Relaxed structures from a DFT study of a vacancy of O next to interstitial H in TiO2 (P42/mnm)

They can include metastable forms, forms that only their symmetry keeps from distorting, and reference structures, such as a clean host or a free molecule. Many lattices were held, and may come from another functional. Learned potentials proposed many of the starting structures, and made any amorphous part.

A supercell with the defect (1 H, 51 O and 26 Ti atoms, charge +1), relaxed in r2SCAN:
78
Lattice="-9.1924 0 -2.9532 0 -4.5962 8.8595 -4.5962 9.1924 0" pbc="T T T"
Ti -6.991 2.215 -1.559
O -5.491 0.928 -1.463
O -8.273 3.699 -1.464
O -10.085 5.495 -1.482
Ti -11.448 6.933 -1.458
O -12.885 8.298 -1.479
Ti -9.206 -0.051 0.002
Ti -4.601 0.049 0.012
O -7.758 1.428 0.002
O -3.181 1.389 0.003
O -10.599 3.199 -0.001
H -6.01 3.184 0.004
Ti -9.185 4.544 -0.001
Ti -4.51 4.709 0.003
O -12.386 5.991 -0.013
O -7.809 6.007 0.006
O -3.188 5.999 -0.002
O -10.595 7.794 0.002
O -6.003 7.786 0.004
Ti -4.654 9.148 -0.011
Ti -11.488 6.836 1.444
O -8.296 -0.899 1.476
O -3.705 -0.895 1.482
O -10.087 0.897 1.47
O -5.489 0.925 1.468
O -0.89 0.902 1.479
Ti -2.256 2.304 1.48
O -8.272 3.697 1.466
O -3.727 3.676 1.463
O -10.089 5.487 1.479
O -5.518 5.469 1.461
Ti -6.912 6.862 1.485
Ti -6.972 2.201 1.56
O -6.001 -1.392 2.943
O -1.4 -1.403 2.95
O -10.589 3.191 2.945
Ti -4.594 4.538 2.942
O -12.386 5.995 2.949
Ti -9.222 -0.053 2.951
Ti -4.56 -0.026 2.962
O -7.801 1.391 2.968
O -3.193 1.393 2.952
O -6.008 3.187 2.952
Ti -9.189 4.591 2.963
O -7.792 5.995 2.956
Ti -2.297 -2.324 4.44
Ti -6.87 -2.247 4.382
O -8.299 -0.901 4.427
O -3.705 -0.902 4.434
O -10.087 0.901 4.434
O -5.495 0.898 4.44
Ti -2.325 2.239 4.432
Ti -11.473 2.35 4.395
O -12.89 3.699 4.432
O -8.294 3.705 4.437
O -3.706 3.691 4.426
O -10.088 5.497 4.42
O -5.498 5.492 4.428
Ti -6.835 2.326 4.478
O -7.8 -3.203 5.892
O -3.194 -3.196 5.908
O -10.597 -1.397 5.909
O -6.009 -1.408 5.907
O -1.415 -1.395 5.909
Ti -9.209 0.043 5.896
Ti -4.646 -0.019 5.925
O -7.792 1.404 5.909
O -3.195 1.397 5.92
O -10.593 3.21 5.906
O -5.995 3.193 5.922
Ti -9.192 4.607 5.9
Ti -4.587 4.629 5.902
O -0.9 -3.7 7.379
Ti -2.326 -2.292 7.403
O -3.729 -0.921 7.403
O -5.52 0.869 7.402
Ti -6.958 2.301 7.4
O -8.303 3.702 7.385

A supercell with the defect (1 H, 95 O and 48 Ti atoms, charge +1), relaxed in r2SCAN:
144
Lattice="0 9.1924 8.8595 9.1924 0 -8.8595 0 9.1924 -8.8595" pbc="T T T"
O 7.795 7.794 -14.765
Ti 9.188 9.161 -14.765
O 8.301 5.497 -13.29
O 5.492 8.296 -13.286
O 8.297 10.089 -13.287
Ti 9.152 4.559 -11.792
O 7.797 7.792 -11.814
Ti 4.599 9.199 -11.827
O 5.993 10.589 -11.814
O 7.787 12.383 -11.807
Ti 9.181 13.777 -11.814
O 8.296 5.491 -10.338
Ti 6.917 6.936 -10.336
O 5.489 8.293 -10.331
O 3.697 10.085 -10.331
O 8.29 10.087 -10.337
Ti 6.851 11.445 -10.349
O 5.491 12.886 -10.337
O 8.297 14.684 -10.334
O 7.788 3.191 -8.864
Ti 4.622 4.604 -8.861
Ti 9.182 4.584 -8.857
O 5.999 5.993 -8.862
O 3.186 7.782 -8.855
O 7.786 7.796 -8.854
Ti 4.547 9.142 -8.857
O 3.2 12.382 -8.853
O 7.788 12.384 -8.859
Ti 9.153 13.747 -8.879
O 5.999 15.188 -8.859
O 7.798 16.985 -8.858
O 5.993 10.589 -8.846
Ti 2.218 6.813 -7.464
O 8.297 0.896 -7.385
Ti 6.914 2.317 -7.376
O 5.493 3.7 -7.385
O 3.7 5.518 -7.375
O 8.297 5.492 -7.382
Ti 6.883 6.879 -7.383
O 0.922 8.295 -7.375
O 5.461 8.27 -7.364
O 3.673 10.056 -7.364
O 8.294 10.095 -7.381
Ti 2.283 11.473 -7.382
Ti 6.901 11.501 -7.417
O 5.499 12.89 -7.381
O 8.301 14.689 -7.382
Ti 6.892 16.065 -7.381
O 6 1.403 -5.906
O 3.198 3.198 -5.906
O 7.793 3.196 -5.906
Ti 4.571 4.596 -5.907
O 1.439 6.035 -5.906
O 6.008 5.983 -5.906
H 3.189 7.783 -5.906
O 7.785 7.797 -5.906
Ti 9.164 9.185 -5.905
Ti 4.683 9.277 -5.906
O 1.387 10.603 -5.906
O 5.999 10.595 -5.906
O 3.201 12.38 -5.906
O 7.798 12.394 -5.906
Ti 4.579 13.758 -5.906
Ti 9.161 13.756 -5.906
O 5.998 15.189 -5.906
O 3.701 0.896 -4.427
Ti 6.917 2.316 -4.435
O 0.901 3.705 -4.431
O 5.494 3.7 -4.427
O 3.7 5.518 -4.438
O 8.297 5.492 -4.43
Ti 6.883 6.88 -4.43
O 0.922 8.295 -4.437
O 5.461 8.27 -4.448
O 3.674 10.056 -4.449
O 8.294 10.095 -4.432
Ti 2.28 11.473 -4.429
Ti 6.902 11.5 -4.394
O 0.896 12.892 -4.43
O 5.499 12.89 -4.432
O 3.696 14.686 -4.43
Ti 6.889 16.066 -4.432
Ti 2.22 6.812 -4.349
O 3.197 3.201 -2.954
Ti 4.625 4.604 -2.953
O 5.999 5.994 -2.95
O 3.186 7.782 -2.958
O 7.786 7.796 -2.959
Ti 4.547 9.143 -2.956
Ti 0.008 9.211 -2.951
O 5.993 10.589 -2.966
O 3.2 12.382 -2.959
O 7.788 12.384 -2.953
Ti 4.604 13.808 -2.955
O 1.401 15.189 -2.954
O 5.998 15.188 -2.953
O 3.196 16.984 -2.955
O 1.391 5.986 -2.946
O 1.398 10.594 -2.95
Ti 2.34 2.324 -1.476
O 0.896 3.7 -1.478
O 3.698 5.497 -1.474
Ti 6.921 6.937 -1.477
O 0.901 8.294 -1.473
O 5.489 8.293 -1.481
O 3.697 10.085 -1.481
O 8.29 10.087 -1.476
Ti 6.852 11.446 -1.463
Ti 2.34 11.513 -1.476
O 0.895 12.892 -1.474
O 5.491 12.886 -1.475
O 3.698 14.689 -1.479
Ti 2.304 16.091 -1.535
O 0.901 17.486 -1.479
Ti 2.306 6.899 -1.417
Ti 0.009 0.024 0
O 1.398 1.402 -0.003
Ti 4.605 4.62 0.001
O 1.401 5.997 0.001
O 3.196 7.792 0.002
Ti 0.023 9.203 0.002
Ti 4.602 9.197 0.013
O 1.4 10.594 0.001
O 5.994 10.589 0.002
O 3.197 12.393 0.002
O 1.39 15.178 -0.007
O 0.896 3.7 1.478
O 3.697 5.493 1.477
Ti 2.301 6.901 1.496
O 0.898 8.293 1.477
O 5.492 8.296 1.474
O 3.701 10.088 1.474
Ti 2.282 11.489 1.479
O 0.901 12.898 1.478
Ti 0.014 4.608 2.953
O 1.4 5.996 2.953
O 3.194 7.79 2.953
Ti 4.623 9.217 2.953
O 1.401 10.594 2.954
Ti 2.303 6.9 4.41
O 0.898 8.293 4.429
Ti 2.281 11.492 4.428
Ti 0.027 9.203 5.906
O 1.4 10.594 5.906

A supercell with the defect (1 H, 51 O and 26 Ti atoms, charge +1), relaxed in HSE06:
78
Lattice="-9.1924 0 -2.9532 0 -4.5962 8.8595 -4.5962 9.1924 0" pbc="T T T"
Ti -7.009 2.212 -1.558
O -5.491 0.921 -1.466
O -8.281 3.698 -1.462
O -10.079 5.491 -1.484
O -12.89 8.299 -1.478
Ti -11.437 6.942 -1.446
Ti -9.195 -0.091 0.008
Ti -4.593 0.061 0.028
O -7.758 1.429 0.001
O -3.183 1.397 0
O -10.597 3.189 -0.005
H -6.023 3.17 0.004
Ti -9.169 4.52 0
Ti -4.486 4.732 0.001
O -12.374 5.995 -0.011
O -7.8 6.008 0.006
O -3.184 6.008 -0.001
O -10.598 7.787 0.001
O -6.007 7.781 0.005
Ti -4.662 9.144 -0.022
Ti -11.459 6.794 1.444
O -8.307 -0.892 1.476
O -3.713 -0.887 1.482
O -10.089 0.887 1.472
O -5.49 0.916 1.464
O -0.89 0.895 1.475
Ti -2.219 2.282 1.485
O -8.278 3.697 1.467
O -3.726 3.688 1.464
O -10.085 5.48 1.479
O -5.512 5.466 1.46
Ti -6.878 6.822 1.483
Ti -6.967 2.18 1.56
O -1.402 -1.413 2.949
Ti -9.236 -0.052 2.942
O -10.594 3.187 2.948
Ti -4.566 4.494 2.941
O -12.386 6.001 2.949
O -6.004 -1.403 2.951
Ti -4.532 -0.058 2.965
O -7.8 1.394 2.965
O -3.189 1.398 2.955
O -6.007 3.176 2.952
Ti -9.171 4.578 2.979
O -7.787 5.997 2.954
Ti -2.304 -2.328 4.447
Ti -6.902 -2.218 4.374
O -8.303 -0.896 4.424
O -3.707 -0.9 4.429
O -10.087 0.894 4.436
O -5.494 0.892 4.446
Ti -2.327 2.218 4.437
Ti -11.491 2.38 4.386
O -12.895 3.703 4.434
O -8.297 3.713 4.435
O -3.712 3.697 4.423
O -10.081 5.488 4.422
O -5.498 5.486 4.432
Ti -6.832 2.326 4.479
O -7.801 -3.199 5.895
O -3.195 -3.186 5.909
O -10.603 -1.403 5.909
O -6.017 -1.41 5.907
O -1.417 -1.403 5.91
Ti -4.696 -0.003 5.931
Ti -9.23 0.072 5.891
O -7.792 1.412 5.911
O -3.189 1.409 5.918
O -10.595 3.207 5.908
O -6.003 3.188 5.917
Ti -9.23 4.636 5.895
Ti -4.62 4.656 5.894
O -0.898 -3.71 7.38
Ti -2.357 -2.263 7.408
O -3.727 -0.911 7.404
O -5.506 0.865 7.401
Ti -6.998 2.337 7.402
O -8.305 3.707 7.386

A supercell with the defect (1 H, 51 O and 26 Ti atoms, charge +1), relaxed in PBEsol:
78
Lattice="-9.1924 0 -2.9532 0 -4.5962 8.8595 -4.5962 9.1924 0" pbc="T T T"
Ti -7.007 2.215 -1.565
O -5.495 0.927 -1.465
O -8.274 3.698 -1.465
O -10.087 5.492 -1.482
Ti -11.449 6.93 -1.457
O -12.884 8.298 -1.482
Ti -9.191 -0.071 0.004
Ti -4.597 0.054 0.021
O -7.756 1.43 0.001
O -3.184 1.39 0.003
O -10.599 3.197 0
H -6.007 3.188 0.003
Ti -9.171 4.532 -0.001
Ti -4.519 4.711 0.006
O -12.386 5.989 -0.016
O -7.811 6.005 0.007
O -3.188 6 -0.003
O -10.594 7.791 0.001
O -6.005 7.784 0.004
Ti -4.667 9.149 -0.017
Ti -11.462 6.818 1.442
O -8.295 -0.898 1.476
O -3.706 -0.894 1.478
O -10.087 0.894 1.467
O -5.492 0.921 1.468
O -0.89 0.901 1.478
Ti -2.237 2.298 1.482
O -8.272 3.694 1.468
O -3.726 3.675 1.46
O -10.089 5.482 1.478
O -5.521 5.464 1.462
Ti -6.897 6.84 1.49
Ti -6.966 2.184 1.568
O -5.999 -1.396 2.941
O -1.398 -1.407 2.948
Ti -9.221 -0.06 2.949
O -3.193 1.392 2.95
O -10.589 3.187 2.942
O -6.008 3.181 2.95
Ti -4.568 4.514 2.948
O -12.388 5.997 2.947
Ti -4.537 -0.041 2.967
O -7.806 1.39 2.976
Ti -9.18 4.573 2.971
O -7.795 5.995 2.956
Ti -2.3 -2.33 4.445
Ti -6.88 -2.239 4.375
O -8.3 -0.9 4.426
O -3.704 -0.903 4.436
O -10.091 0.9 4.432
O -5.496 0.895 4.439
Ti -2.316 2.222 4.436
Ti -11.492 2.36 4.395
O -12.892 3.7 4.433
O -8.293 3.707 4.438
O -3.707 3.69 4.428
O -10.09 5.493 4.418
O -5.5 5.488 4.426
Ti -6.834 2.333 4.482
O -7.806 -3.203 5.883
O -3.197 -3.196 5.907
O -10.597 -1.399 5.907
O -6.012 -1.411 5.907
O -1.416 -1.398 5.909
Ti -4.674 -0.006 5.927
Ti -9.224 0.063 5.89
O -7.796 1.407 5.908
O -3.198 1.399 5.92
O -10.593 3.208 5.905
O -5.996 3.191 5.926
Ti -9.22 4.624 5.902
Ti -4.601 4.647 5.901
O -0.903 -3.702 7.378
Ti -2.35 -2.273 7.405
O -3.731 -0.92 7.403
O -5.524 0.866 7.403
Ti -6.98 2.319 7.402
O -8.306 3.703 7.385

A supercell with the defect (1 H, 51 O and 26 Ti atoms, charge +1), relaxed in RPBE:
78
Lattice="-9.1924 0 -2.9532 0 -4.5962 8.8595 -4.5962 9.1924 0" pbc="T T T"
Ti -6.995 2.226 -1.559
O -5.49 0.939 -1.461
O -8.262 3.703 -1.463
O -10.093 5.494 -1.481
Ti -11.452 6.923 -1.464
O -12.88 8.295 -1.483
Ti -9.178 -0.065 0.001
Ti -4.598 0.047 0.019
O -7.758 1.427 0.001
O -3.176 1.379 0.004
O -10.599 3.202 0.002
H -6.007 3.189 0.002
Ti -9.171 4.535 0
Ti -4.542 4.691 0.005
O -12.395 5.984 -0.018
O -7.822 6.008 0.007
O -3.201 5.989 -0.004
O -10.592 7.795 -0.001
O -5.999 7.783 0.004
Ti -4.67 9.155 -0.014
Ti -11.463 6.825 1.445
O -8.288 -0.902 1.476
O -3.702 -0.9 1.478
O -10.087 0.898 1.467
O -5.485 0.933 1.465
O -0.888 0.906 1.482
Ti -2.243 2.3 1.478
O -8.259 3.699 1.464
O -3.734 3.658 1.455
O -10.093 5.484 1.479
O -5.535 5.453 1.461
Ti -6.901 6.844 1.49
Ti -6.954 2.198 1.56
O -5.997 -1.391 2.938
O -1.393 -1.404 2.946
Ti -9.217 -0.052 2.95
O -10.585 3.187 2.942
Ti -4.559 4.521 2.949
O -12.392 5.995 2.947
Ti -4.538 -0.039 2.966
O -7.805 1.392 2.967
O -3.194 1.388 2.95
O -6.003 3.188 2.951
Ti -9.182 4.572 2.97
O -7.802 5.996 2.959
Ti -2.29 -2.327 4.44
Ti -6.878 -2.242 4.381
O -8.297 -0.902 4.428
O -3.7 -0.904 4.438
O -10.093 0.905 4.43
O -5.501 0.896 4.435
Ti -2.311 2.224 4.434
Ti -11.497 2.356 4.4
O -12.888 3.7 4.433
O -8.29 3.703 4.439
O -3.702 3.684 4.43
O -10.096 5.495 4.417
O -5.502 5.49 4.423
Ti -6.834 2.339 4.477
O -7.805 -3.203 5.891
O -3.197 -3.201 5.905
O -10.594 -1.393 5.907
O -6.005 -1.409 5.905
O -1.413 -1.392 5.91
Ti -4.665 -0.001 5.922
Ti -9.224 0.06 5.888
O -7.799 1.405 5.904
O -3.206 1.39 5.923
O -10.593 3.208 5.905
O -5.988 3.191 5.928
Ti -9.216 4.626 5.904
Ti -4.597 4.644 5.904
O -0.905 -3.696 7.378
Ti -2.35 -2.276 7.401
O -3.742 -0.935 7.405
O -5.542 0.858 7.405
Ti -6.978 2.311 7.399
O -8.305 3.701 7.381
